Relaxed point defects in SrSnBe4O7 (P63mc)

Each is one defect in a periodic cell, named by the atoms that it adds and removes. Nearby atoms may have rearranged, and its site needn't be the most stable one. Unless it was free, the lattice is the bulk crystal's, which may come from another functional.

One O vacancy (Be48O83Sn12Sr12), relaxed in r2SCAN+rVV10:
155
Lattice="-8.2737 -4.7768 0 8.2737 -4.7768 0 0 0 17.9959" pbc="T T T"
Sn -2.791 -4.758 0.019
Sn 2.745 -4.77 0.01
Sn 8.261 -4.769 0.01
Be -0.024 -6.355 0.545
Be -5.531 -6.354 0.56
Be 5.496 -6.363 0.56
Sr -0.026 -3.167 1.116
Sr 5.488 -3.171 1.116
Sr 2.741 -7.952 1.224
O -0.034 -7.857 1.157
O -4.247 -5.58 1.196
O -1.33 -5.601 1.171
O 1.271 -5.596 1.157
O 4.213 -5.583 1.172
O -2.807 -3.085 1.196
O 2.763 -3.083 1.17
O -1.464 -0.851 1.17
O 1.426 -0.857 1.172
Be -0.026 -7.963 2.78
Be 4.123 -5.562 2.81
Be 6.856 -5.58 2.802
Be -4.203 -5.508 2.849
Be -1.419 -5.55 2.79
Be 1.367 -5.549 2.78
Be -2.847 -3.159 2.849
Be 2.744 -3.147 2.802
Be 1.363 -0.79 2.81
O 1.267 -8.797 3.262
O -2.79 -6.26 3.323
O 2.737 -6.252 3.262
O -1.489 -4.008 3.323
O 1.414 -3.991 3.272
O 4.054 -3.995 3.315
O 6.921 -4.006 3.272
O -0.029 -1.514 3.315
O -0.031 -6.351 3.376
O 5.495 -6.348 3.414
O -4.175 -3.958 3.381
O 2.729 -1.585 3.414
Sn -2.759 -7.947 4.475
Sn -0.012 -3.191 4.475
Sn 2.495 -7.81 4.684
Be -0.141 -6.288 4.961
Be 5.506 -6.364 5.072
Be 2.749 -1.586 5.072
O -1.251 -7.163 5.649
O 0.062 -4.888 5.649
Sr -2.904 -4.693 5.567
Sr 2.806 -4.723 5.599
Sr -0.022 -0.069 5.599
O -4.182 -7.133 5.678
O -5.514 -4.883 5.708
O 5.54 -4.831 5.675
O -1.429 -2.366 5.678
O 1.438 -2.383 5.675
O -4.044 -2.337 5.708
Be -4.108 -7.171 7.309
Be -1.339 -7.168 7.29
Be -5.506 -4.819 7.314
Be 0.022 -4.81 7.29
Be 5.545 -4.778 7.309
Be -4.096 -2.376 7.314
Be -1.36 -2.41 7.309
Be 1.395 -2.413 7.309
Be 1.441 -7.201 7.473
O 0.061 -7.919 7.767
O -4.179 -5.626 7.84
O -1.276 -5.632 7.825
O 1.373 -5.647 7.767
O -2.733 -3.122 7.84
O 2.782 -3.134 7.816
O -1.41 -0.843 7.816
O -2.717 -7.962 7.859
O 4.239 -5.609 7.852
O -5.485 -3.202 7.889
O 0.021 -3.22 7.859
O 1.461 -0.867 7.852
Sn -2.732 -4.791 9.001
Sn 2.785 -4.784 9.007
Sn 0.02 -0.02 9.007
Be -2.735 -7.963 9.547
Be 0.013 -3.204 9.547
Be -5.488 -3.2 9.579
Sr -5.496 -6.378 10.124
Sr -2.74 -1.605 10.124
O -1.429 -8.71 10.161
O -2.737 -6.465 10.174
O 2.762 -6.465 10.171
Sr 0 -6.369 10.162
O -1.285 -3.951 10.174
O 1.313 -3.961 10.161
O -6.809 -3.936 10.171
O -4.193 -3.948 10.177
O 4.234 -3.934 10.17
O 0.008 -1.7 10.17
Be -1.379 -8.756 11.807
Be -2.751 -6.385 11.811
Be 2.763 -6.383 11.811
Be -6.88 -3.978 11.811
Be -4.135 -3.981 11.811
Be -1.362 -3.979 11.811
Be 1.377 -3.981 11.807
Be 4.156 -3.976 11.806
Be 0.006 -1.611 11.806
O 0.005 -8.033 12.301
O -4.068 -5.543 12.3
O -1.434 -5.541 12.3
O 1.443 -5.542 12.301
O 4.079 -5.539 12.293
O -2.75 -3.259 12.3
O 2.763 -3.257 12.291
O -1.314 -0.765 12.291
O 1.32 -0.763 12.293
O -5.51 -3.188 12.401
O 0.007 -3.19 12.4
O 5.524 -3.188 12.4
Sn -0.001 -6.369 13.5
Sn -2.758 -1.592 13.488
Sn 2.757 -1.592 13.488
Be 2.756 -7.96 14.07
Be -0.001 -3.184 14.069
Be 5.514 -3.184 14.069
Sr -2.765 -4.773 14.64
Sr 2.756 -4.776 14.637
Sr 8.272 -4.776 14.637
O -4.079 -7.197 14.669
O -1.446 -7.195 14.674
O 1.437 -7.199 14.674
O 4.072 -7.194 14.669
O -5.523 -4.706 14.669
O -0.008 -4.703 14.674
O 5.513 -4.707 14.668
O -1.322 -2.422 14.669
O 1.317 -2.421 14.668
Be -1.393 -7.158 16.314
Be 1.372 -7.161 16.318
Be 4.123 -7.159 16.314
Be -5.528 -4.768 16.314
Be -0.013 -4.768 16.314
Be 5.505 -4.773 16.31
Be -1.39 -2.382 16.31
Be 1.371 -2.381 16.31
Be 4.126 -2.382 16.31
O 1.425 -8.718 16.818
O -2.774 -6.43 16.83
O 2.747 -6.429 16.818
O -4.209 -3.939 16.811
O -1.334 -3.936 16.83
O 1.305 -3.935 16.821
O 4.183 -3.941 16.811
O 6.818 -3.94 16.821
O -0.011 -1.652 16.811
O -5.525 -6.361 16.865
O -0.015 -6.36 16.861
O 5.504 -6.365 16.865
